Relaxed crystal structures

FeCo2Ge3 (Cmmm), relaxed in r2SCAN:
{"group": "Cmmm", "cell": {"a": 5.146, "b": 8.274, "c": 3.983}, "sites": [["Co", "4e", 0.25, 0.25, 0], ["Fe", "2a", 0, 0, 0], ["Ge", "2b", 0.5, 0, 0], ["Ge", "4j", 0, 0.1742, 0.5]]}
